Relaxed structures from a DFT study of the gas-phase silylation Ru(EtCp)(dmpd) + SiH4 → Ru(EtCp)(SiH3) + Hdmpd; Hdmpd: 2,4-dimethyl-1,3-pentadiene, dmpd: 2,4-dimethylpentadienyl

They can include metastable forms and fragments. Learned potentials proposed many of the starting structures.

The products' complex (14 C, 24 H, 1 Ru and 1 Si atoms, singlet), relaxed in ωB97X-D3(BJ):
40
pbc="F F F"
Ru 0.278 -0.259 -0.172
C 0.638 -1.947 2.669
H 1.005 -1.761 3.693
H -0.451 -2.042 2.729
C 1.12 -0.805 1.783
C 2.64 -0.725 1.822
H 3.012 -0.768 2.862
H 3.013 0.202 1.362
H 3.081 -1.577 1.28
C 0.437 0.464 1.803
H 1.002 1.39 1.957
C -0.921 0.6 1.374
C -1.598 -0.553 0.852
H -2.527 -0.34 0.311
H -1.649 -1.481 1.416
C -1.54 1.975 1.316
H -2.048 2.187 2.271
H -2.298 2.035 0.523
H -0.787 2.761 1.152
C -2.47 1.595 -2.362
H -2.492 1 -3.288
H -3.229 2.387 -2.46
H -2.767 0.932 -1.536
C -1.087 2.194 -2.119
H -1.113 2.889 -1.266
H -0.794 2.804 -2.992
C -0.005 1.173 -1.888
C 1.264 1.418 -1.266
H 1.563 2.356 -0.796
C 2.074 0.252 -1.381
H 3.096 0.132 -1.026
C 1.298 -0.743 -2.043
H 1.644 -1.734 -2.331
C 0.01 -0.175 -2.352
H -0.792 -0.687 -2.879
Si 0.102 -2.599 -0.279
H -0.426 -3.042 -1.612
H 1.054 -2.914 2.349
H 1.433 -3.286 -0.172
H -0.771 -3.31 0.695
